Relaxed structures: amorphous Fe77B18Nb5

A learned potential made each cell by melting and quenching, and DFT then relaxed it at 0 K.

A cell of the glass, with its volume free (B17Fe75Nb5), relaxed in r2SCAN:
97
Lattice="10.2385 0 0 0 10.2385 0 0 0 10.2385" pbc="T T T"
Fe 3.735 4.868 0.086
Fe 2.023 8.73 0.181
Fe 1.046 1.047 0.279
B 0.242 5.145 0.338
Nb 7.763 6.968 0.315
Fe 3.351 2.05 0.661
Fe 5.155 7.093 0.748
Fe 6.076 1.494 0.836
B 5.977 5.147 0.754
B 2.897 6.712 0.816
Fe 9.697 9.198 0.757
Fe 4.738 9.52 0.792
Fe 9.751 3.056 0.905
Fe 7.318 9.416 1.204
Fe 0.543 7.132 1.41
Fe 5.109 3.52 1.644
Fe 8.999 5.305 1.677
B 9.889 0.968 1.777
Nb 1.653 4.912 2.081
Fe 7.979 1.454 2.38
Fe 1.38 2.176 2.352
Fe 7.362 3.707 2.399
Fe 4.234 5.707 2.357
B 5.931 0.145 2.536
Fe 3.15 7.924 2.503
Fe 6.577 5.988 2.644
Fe 3.765 0.578 2.668
Nb 1.241 9.683 2.68
B 9.048 9.871 2.711
Fe 5.966 8.349 2.829
Fe 8.726 7.733 2.858
Fe 3.498 3.113 3.181
B 10.004 5.967 3.311
Fe 5.874 1.968 3.383
Fe 9.829 3.637 3.369
Fe 9.886 1.153 3.988
B 1.663 3.455 4.046
Fe 1.227 7.299 3.951
Fe 8.149 5.166 4.164
Fe 7.417 10.116 4.199
Fe 2.992 5.303 4.264
B 7.179 7.216 4.264
Fe 5.455 4.186 4.355
Fe 2.261 1.369 4.577
Nb 4.669 7.281 4.645
B 4.297 1.91 4.666
Fe 8.101 2.571 4.712
Fe 9.819 9.192 4.674
Fe 4.943 10.003 4.654
Fe 0.752 5.079 4.995
Fe 2.581 9.08 5.066
Fe 9.159 6.952 5.268
Fe 0.4 2.631 5.632
Fe 6.101 1.947 5.789
Fe 3.043 3.508 5.763
B 7.082 3.921 5.752
B 4.289 5.342 5.907
Fe 6.663 5.873 5.858
B 0.886 8.063 5.922
Fe 7.057 8.422 6.035
Fe 9.117 4.494 6.309
Fe 2.565 6.707 6.298
Fe 0.924 0.198 6.364
Fe 8.567 0.701 6.382
Fe 3.776 1.094 6.497
B 1.861 2.038 6.946
Fe 5.297 3.903 6.936
Fe 9.449 8.622 7.007
Fe 4.098 9.013 7.007
Fe 6.153 0.02 7.238
Fe 0.304 6.369 7.202
Fe 5.097 6.849 7.198
Fe 1.266 4.161 7.376
B 5.214 2.023 7.674
Fe 7.441 4.045 7.843
Fe 7.953 6.727 7.762
Fe 1.755 8.42 7.868
Fe 3.485 5.091 7.955
Nb 9.84 2.333 8.32
Fe 3.247 2.773 8.318
Fe 2.319 0.596 8.51
Fe 7.104 1.769 8.542
Fe 0.051 10.015 8.747
Fe 8.054 9.219 8.795
Fe 9.406 4.927 8.934
Fe 5.966 5.667 8.968
Fe 5.807 8.427 8.987
Fe 4.667 0.757 9.09
Fe 3.682 7.292 9.114
B 3.579 9.28 9.064
Fe 9.984 7.56 9.244
Fe 5.318 3.313 9.389
Fe 1.646 6.081 9.436
B 6.545 0.075 9.668
Fe 1.544 3.542 9.83
Fe 8.573 1.023 10.205
Fe 7.548 3.658 10.233

A cell of the glass, with its volume free (B19Fe79Nb5), relaxed in r2SCAN:
103
Lattice="10.4111 0 0 0 10.4111 0 0 0 10.4111" pbc="T T T"
Fe 6.528 0.261 0.13
Fe 3.813 6.751 0.255
Fe 8.799 5.559 0.352
Nb 7.83 8.329 0.527
Fe 6.184 6.184 0.683
Fe 10.246 9.389 0.746
Fe 4.203 0.225 0.763
Fe 1.248 5.766 0.941
Fe 10.051 3.436 0.967
Fe 5.08 8.547 0.994
B 1.172 2.108 1.137
B 5.096 3.888 1.314
Fe 1.982 8.202 1.436
Fe 1.744 0.182 1.485
Nb 8.874 0.822 1.849
Fe 6.129 2.139 1.941
Nb 3.369 2.224 1.881
Fe 7.802 3.872 1.949
Fe 10.108 7.366 1.869
Fe 3.522 5.188 2.087
B 4.902 6.686 2.169
Fe 6.4 10.224 2.482
Fe 1.543 3.901 2.617
Fe 8.06 6.382 2.611
B 3.489 7.518 2.572
Fe 9.997 5.187 2.877
Fe 6.32 7.902 2.935
Fe 3.911 9.765 2.916
B 9.471 3.116 2.979
Fe 6.081 5.119 3
Fe 0.649 1.75 3.144
Fe 8.644 8.883 3.106
Fe 0.631 9.254 3.422
Fe 1.587 6.505 3.533
Fe 4.381 3.525 3.598
B 6.444 3.147 3.882
B 9.869 7.35 3.9
Fe 8.06 1.883 4.018
Fe 5.269 1.184 4.178
B 2.335 2.685 4.189
Fe 2.384 0.673 4.298
Fe 2.797 8.446 4.407
Fe 8.168 4.319 4.456
Nb 4.4 6.498 4.503
Fe 0.109 3.511 4.749
Fe 7.374 10.118 4.749
Fe 9.977 0.506 4.933
Fe 2.625 4.552 4.851
Fe 7.473 7.033 4.887
Fe 5.394 8.873 4.866
B 0.792 7.808 5.091
B 3.832 10.196 5.332
Fe 5.696 4.543 5.397
Fe 9.955 6.061 5.511
Fe 9.334 8.686 5.648
Fe 4.002 2.513 5.888
Fe 6.723 2.459 6.007
Fe 1.551 9.577 6.045
Fe 1.394 2.036 6.086
Fe 2.283 6.806 6.163
Fe 9.11 2.294 6.407
B 9.525 4.269 6.546
Fe 5.545 0.321 6.605
Fe 7.64 5.214 6.587
Fe 1.185 4.667 6.691
B 8.559 7.081 6.842
Fe 6.878 8.512 6.781
Fe 3.937 8.733 6.843
Fe 8.167 0.188 6.957
Fe 5.546 6.606 6.961
Fe 3.763 5.084 7.06
Fe 3.022 0.716 7.253
Fe 0.432 7.757 7.36
Fe 0.215 0.392 7.623
B 4.714 1.908 7.909
Fe 5.681 3.933 7.874
Fe 2.903 3.148 8.036
Fe 9.696 5.695 8.073
Fe 8.272 3.729 8.317
Fe 8.647 8.429 8.348
Fe 6.816 1.622 8.417
B 9.078 1.71 8.418
Fe 0.315 3.146 8.393
Fe 3.442 7.094 8.381
B 6.901 9.79 8.561
Fe 1.757 5.519 8.798
Fe 7.365 6.231 8.799
Fe 4.765 10.359 8.839
B 5.233 5.923 9.041
Fe 5.677 8.106 9.08
B 10.37 9.291 9.069
Nb 2.226 9.361 9.261
Fe 8.653 0.053 9.491
Fe 2.594 1.5 9.729
B 0.087 4.819 9.811
Fe 0.262 1.134 9.949
Fe 10.393 7.265 9.855
Fe 5.049 2.299 10.038
Fe 3.983 4.514 9.95
B 2.015 7.205 9.968
Fe 6.606 4.081 10.167
Fe 8.2 2.338 10.298
Fe 1.817 3.65 10.382

A cell of the glass, with its volume free (B17Fe75Nb5), relaxed in r2SCAN:
97
Lattice="10.2452 0 0 0 10.2452 0 0 0 10.2452" pbc="T T T"
Fe 0.736 0.769 0.065
Fe 7.722 6.009 0.334
Fe 5.67 4.225 0.436
Fe 4.286 6.26 0.431
Fe 6.838 1.988 0.591
B 4.68 2.221 0.647
Fe 10.23 6.584 0.571
B 1.978 6.931 0.689
B 7.64 3.967 0.801
Fe 5.265 8.576 1.13
Fe 0.958 8.787 1.194
Fe 9.508 4.605 1.412
Fe 1.819 4.981 1.358
Fe 8.958 0.505 1.48
Fe 2.998 10.079 1.457
Fe 5.264 0.539 1.965
Nb 2.677 2.279 2.019
Fe 0.19 2.43 2.064
Fe 7.366 9.212 2.204
B 0.807 0.436 2.289
Fe 3.997 4.912 2.44
Fe 8.375 6.93 2.413
Fe 3.106 7.352 2.439
Fe 8.156 2.905 2.541
Fe 6.807 5.02 2.499
Fe 5.304 2.932 2.634
Fe 0.701 6.668 2.83
Fe 5.751 7.176 2.988
B 4.217 9.047 2.97
Fe 9.721 8.894 3.149
Fe 1.125 4.043 3.43
Fe 7.007 1.19 3.646
Fe 2.008 9.432 3.582
Fe 9.063 5.012 3.687
Fe 9.439 0.923 3.814
B 7.51 7.963 3.957
Fe 5.938 9.3 4.185
Fe 2.499 5.718 4.28
B 7.354 6.078 4.343
Nb 4.104 0.784 4.379
Fe 3.458 3.426 4.446
Fe 1.39 1.552 4.546
Fe 5.128 5.472 4.53
B 5.548 2.478 4.597
Fe 7.038 3.782 4.667
B 0.448 5.6 4.828
Fe 9.246 7.175 4.846
Fe 9.346 3.055 4.89
Fe 3.956 7.877 4.864
Fe 1.41 7.64 5.128
Fe 8.096 9.571 5.175
Fe 0.179 9.632 5.662
Fe 1.304 3.738 5.852
Fe 6.863 7.476 5.93
B 2.844 2.131 6.04
Fe 2.565 9.786 6.091
Fe 6.46 1.255 6.167
Fe 8.845 5.232 6.258
Fe 9.163 1.289 6.423
Fe 4.89 3.189 6.412
Fe 3.462 5.429 6.382
B 7.877 3.14 6.513
Fe 6.346 5.159 6.485
Fe 5.199 9.261 6.479
B 4.977 6.887 6.614
Fe 0.978 6.026 6.897
B 1.218 8.413 7.109
Fe 9.429 7.717 7.17
Fe 4.012 1.004 7.383
Fe 1.36 1.513 7.418
Fe 3.129 7.56 7.441
Fe 9.779 3.394 7.596
Fe 7.706 9.462 7.567
Fe 2.852 3.462 7.808
B 5.941 0.323 8.101
Fe 10.165 9.861 8.15
Fe 7.696 1.634 8.246
Fe 7.529 6.702 8.186
Fe 4.709 5.186 8.325
Fe 2.443 9.72 8.541
B 9.877 1.624 8.616
Nb 7.349 4.093 8.629
Nb 5.488 8.102 8.741
Fe 5.206 2.484 8.835
Fe 9.694 5.549 8.816
Fe 1.006 7.748 9.031
Fe 2.279 5.728 9.128
Fe 2.842 1.669 9.584
B 6.059 5.973 9.552
B 8.864 0.612 9.67
Fe 1.026 3.346 9.698
Fe 4.673 0.256 9.838
Nb 8.73 8.361 9.967
Fe 6.924 10.058 9.962
Fe 3.213 8.284 10.142
Fe 9.07 2.685 10.216
Fe 3.454 3.867 10.237

A cell of the glass, with its volume free (B19Fe79Nb5), relaxed in r2SCAN:
103
Lattice="10.4015 0 0 0 10.4015 0 0 0 10.4015" pbc="T T T"
Fe 8.964 0.594 0.119
Fe 2.97 1.089 0.198
Fe 7.477 3.109 0.164
Fe 0.803 8.389 0.278
Fe 5.006 3.06 0.661
Fe 2.775 4.431 0.812
Fe 4.473 9.686 0.829
Fe 8.671 8.655 0.871
Fe 0.903 2.363 0.97
Fe 9.485 4.485 0.968
B 2.403 9.552 0.963
Fe 3.42 7.401 1.091
Fe 7.76 6.167 1.22
Fe 1.066 6.013 1.277
Fe 6.716 1.013 1.524
Fe 0.496 10.373 1.522
B 4.531 1.227 1.585
B 9.653 6.931 1.66
Nb 6.315 8.213 1.834
Fe 8.999 2.161 2.027
Fe 4.761 5.205 2.057
B 10.226 8.577 2.318
Fe 6.93 3.837 2.372
Fe 2.989 2.752 2.51
Fe 2.654 0.432 2.669
Fe 1.979 8.468 2.708
Fe 8.645 10.232 2.781
B 0.622 1.375 2.968
Fe 2.616 5.514 3.124
Fe 5.212 2.31 3.221
Fe 5.066 10.187 3.196
Nb 0.579 3.775 3.264
Fe 8.733 5.387 3.28
Fe 0.443 6.869 3.439
Fe 4.255 7.433 3.353
Fe 8.586 7.782 3.4
Fe 6.395 6.233 3.545
B 8.543 3.306 3.709
Fe 0.335 9.753 4.095
Fe 7.307 1.534 4.23
Fe 4.684 4.538 4.175
B 2.306 7.171 4.313
B 3.749 1.371 4.459
Fe 6.987 9.207 4.486
Fe 9.703 1.746 4.619
Fe 1.623 1.35 4.842
Fe 2.81 3.423 4.857
Fe 6.846 3.887 4.875
B 8.758 10.272 4.928
Nb 3.191 9.424 4.981
B 9.577 6.536 5.063
B 4.939 2.574 5.226
Fe 1.056 5.364 5.285
Fe 9.24 4.392 5.367
Fe 5.442 0.402 5.5
Fe 7.525 6.587 5.526
Fe 5.298 7.893 5.483
B 0.672 3.241 5.647
B 5.698 5.661 5.579
Fe 3.495 6.159 5.592
Fe 0.934 7.904 5.709
Fe 8.884 8.439 6.072
Fe 3.537 1.662 6.575
Fe 10.135 10.307 6.578
Fe 7.646 0.207 6.742
Fe 4.701 4.145 6.679
Fe 8.747 2.32 6.755
Fe 6.217 2.263 6.914
Fe 7.392 4.695 6.988
Fe 2.291 3.935 7.091
Fe 2.043 10.015 7.066
Fe 0.823 1.828 7.242
Fe 9.555 6.397 7.198
Fe 3.295 7.921 7.353
Fe 6.607 8.545 7.391
Fe 10.193 4.139 7.508
Fe 1.472 6.14 7.503
B 3.471 5.81 7.567
Fe 5.52 6.351 7.605
B 7.614 6.709 7.639
Fe 0.662 8.33 8.142
Nb 4.785 10.338 8.125
B 9.268 0.868 8.262
B 7.888 3.224 8.38
B 2.62 0.982 8.461
Fe 8.859 9.208 8.69
Fe 4.278 2.337 8.765
Fe 5.994 3.855 8.794
Fe 7.241 1.312 8.925
Fe 3.616 4.583 9.059
Fe 1.83 2.792 9.23
Fe 8.212 5.123 9.21
Fe 0.716 0.334 9.281
Fe 9.663 2.65 9.42
Fe 4.893 8.039 9.423
Fe 2.736 9.256 9.363
Fe 2.499 6.691 9.506
Fe 7.328 7.429 9.529
Fe 0.769 4.817 9.579
Fe 9.794 6.779 9.806
Fe 6.683 9.68 10.014
B 5.264 1.051 10.276
Nb 5.527 5.693 10.331
